Relaxed structures from a DFT study of these cases:
- an antiparallel bilayer of SnS2 in AbC AcB stacking; sites lettered from the bottom, anions in capitals
- an antiparallel bilayer of SnS2 midway between AbC AcB and AbC BaC stacking; sites lettered from the bottom, anions in capitals
- an antiparallel bilayer of SnS2 in AbC CbA stacking; sites lettered from the bottom, anions in capitals
- an antiparallel bilayer of SnS2 sliding from AbC AcB to AbC BaC stacking; sites lettered from the bottom, anions in capitals
- an antiparallel bilayer of SnS2 with its upper layer shifted 1/6 of the cell's long diagonal from AbC CbA stacking; sites lettered from the bottom, anions in capitals
- an antiparallel bilayer of SnS2 with its upper layer shifted 5/12 of the cell's long diagonal from AbC CbA stacking; sites lettered from the bottom, anions in capitals

They can include metastable forms, forms that only their symmetry keeps from distorting, and reference structures, such as a clean host or a free molecule. Many lattices were held, and may come from another functional.

A free-standing sheet (4 S and 2 Sn atoms), relaxed in r2SCAN+rVV10:
6
Lattice="3.1655 -1.8276 0 3.1655 1.8276 0 0 0 24" pbc="T T F"
S 0 0 7.171
Sn 2.11 0 8.639
S 4.221 0 10.107
S 4.221 0 13.893
Sn 2.11 0 15.361
S 0 0 16.829

A free-standing sheet (4 S and 2 Sn atoms), relaxed in r2SCAN+rVV10 with the layers' lateral shift held:
6
Lattice="3.1655 -1.8276 0 3.1655 1.8276 0 0 0 24" pbc="T T F"
S 0.006 0 7.321
Sn 2.113 0 8.788
S 4.212 0 10.256
S 5.282 0 13.744
Sn 3.163 0 15.212
S 1.051 0 16.679

A free-standing sheet (4 S and 2 Sn atoms), relaxed in r2SCAN+rVV10 with the layers' lateral shift held:
6
Lattice="3.1655 -1.8276 0 3.1655 1.8276 0 0 0 24" pbc="T T F"
S 6.327 0 7.493
Sn 2.108 0 8.961
S 4.227 0 10.429
S 0.527 0 13.571
Sn 4.749 0 15.039
S 2.638 0 16.506

A free-standing sheet (2 S and 1 Sn atoms), relaxed in r2SCAN+rVV10:
3
Lattice="3.1655 -1.8276 0 3.1655 1.8276 0 0 0 24" pbc="T T F"
S 0 0 10.532
Sn 2.11 0 12
S 4.221 0 13.468

A free-standing sheet (4 S and 2 Sn atoms), relaxed in rev-vdW-DF2:
6
Lattice="3.1836 -1.8381 0 3.1836 1.8381 0 0 0 24" pbc="T T F"
S 0 0 7.172
Sn 2.122 0 8.659
S 4.245 0 10.148
S 4.245 0 13.852
Sn 2.122 0 15.341
S 0 0 16.828

A free-standing sheet (4 S and 2 Sn atoms), relaxed in rev-vdW-DF2 with the layers' lateral shift held:
6
Lattice="3.1836 -1.8381 0 3.1836 1.8381 0 0 0 24" pbc="T T F"
S 0.007 0 7.322
Sn 2.126 0 8.809
S 4.234 0 10.298
S 5.314 0 13.702
Sn 3.181 0 15.191
S 1.056 0 16.677

A free-standing sheet (4 S and 2 Sn atoms), relaxed in rev-vdW-DF2 with the layers' lateral shift held:
6
Lattice="3.1836 -1.8381 0 3.1836 1.8381 0 0 0 24" pbc="T T F"
S 6.361 0 7.518
Sn 2.12 0 9.005
S 4.254 0 10.494
S 0.53 0 13.507
Sn 4.776 0 14.996
S 2.653 0 16.482

A free-standing sheet (2 S and 1 Sn atoms), relaxed in rev-vdW-DF2:
3
Lattice="3.1836 -1.8381 0 3.1836 1.8381 0 0 0 24" pbc="T T F"
S 0 0 10.514
Sn 2.122 0 12
S 4.245 0 13.486

A free-standing sheet (4 S and 2 Sn atoms), relaxed in optB86b-vdW:
6
Lattice="3.1778 -1.8347 0 3.1778 1.8347 0 0 0 24" pbc="T T F"
S 0 0 7.176
Sn 2.119 0 8.664
S 4.237 0 10.153
S 4.237 0 13.847
Sn 2.119 0 15.336
S 0 0 16.824

A free-standing sheet (4 S and 2 Sn atoms), relaxed in optB86b-vdW with the layers' lateral shift held:
6
Lattice="3.1778 -1.8347 0 3.1778 1.8347 0 0 0 24" pbc="T T F"
S 0.007 0 7.321
Sn 2.122 0 8.809
S 4.226 0 10.298
S 5.305 0 13.702
Sn 3.175 0 15.191
S 1.054 0 16.679

A free-standing sheet (4 S and 2 Sn atoms), relaxed in optB86b-vdW:
6
Lattice="3.1778 -1.8347 0 3.1778 1.8347 0 0 0 24" pbc="T T F"
S 0 0 7.548
Sn 2.119 0 9.036
S 4.237 0 10.525
S 0 0 13.475
Sn 4.237 0 14.965
S 2.119 0 16.451

A free-standing sheet (4 S and 2 Sn atoms), relaxed in optB86b-vdW with the layers' lateral shift held:
6
Lattice="3.1778 -1.8347 0 3.1778 1.8347 0 0 0 24" pbc="T T F"
S 6.35 0 7.51
Sn 2.116 0 8.997
S 4.246 0 10.487
S 0.529 0 13.513
Sn 4.767 0 15.003
S 2.649 0 16.49

A free-standing sheet (4 S and 2 Sn atoms), relaxed in optB86b-vdW with the layers' lateral shift held:
6
Lattice="3.1778 -1.8347 0 3.1778 1.8347 0 0 0 24" pbc="T T F"
S 6.352 0 7.478
Sn 2.117 0 8.966
S 4.242 0 10.455
S 1.064 0 13.545
Sn 5.295 0 15.034
S 3.174 0 16.522

A free-standing sheet (2 S and 1 Sn atoms), relaxed in optB86b-vdW:
3
Lattice="3.1778 -1.8347 0 3.1778 1.8347 0 0 0 24" pbc="T T F"
S 0 0 10.513
Sn 2.119 0 12
S 4.237 0 13.487

A free-standing sheet (4 S and 2 Sn atoms), relaxed in LDA:
6
Lattice="3.1343 -1.8096 0 3.1343 1.8096 0 0 0 24" pbc="T T F"
S 0 0 7.224
Sn 2.09 0 8.695
S 4.179 0 10.168
S 4.179 0 13.832
Sn 2.09 0 15.305
S 0 0 16.776

A free-standing sheet (4 S and 2 Sn atoms), relaxed in LDA with the layers' lateral shift held:
6
Lattice="3.1343 -1.8096 0 3.1343 1.8096 0 0 0 24" pbc="T T F"
S 0.006 0 7.389
Sn 2.092 0 8.86
S 4.17 0 10.333
S 5.23 0 13.667
Sn 3.132 0 15.14
S 1.041 0 16.611

A free-standing sheet (4 S and 2 Sn atoms), relaxed in LDA with the layers' lateral shift held:
6
Lattice="3.1343 -1.8096 0 3.1343 1.8096 0 0 0 24" pbc="T T F"
S 6.262 0 7.618
Sn 2.086 0 9.089
S 4.189 0 10.564
S 0.522 0 13.437
Sn 4.702 0 14.912
S 2.612 0 16.382

A free-standing sheet (2 S and 1 Sn atoms), relaxed in LDA:
3
Lattice="3.1343 -1.8096 0 3.1343 1.8096 0 0 0 24" pbc="T T F"
S 0 0 10.53
Sn 2.09 0 12
S 4.179 0 13.47

A free-standing sheet (4 S and 2 Sn atoms), relaxed in r2SCAN+rVV10 with the layers' lateral shift held:
6
Lattice="3.1655 -1.8276 0 3.1655 1.8276 0 0 0 24" pbc="T T F"
S 3.164 1.822 7.402
Sn 2.109 -0.003 8.87
S 4.223 0.009 10.338
S 1.058 0.448 13.662
Sn 5.275 0.46 15.13
S 3.164 0.463 16.598
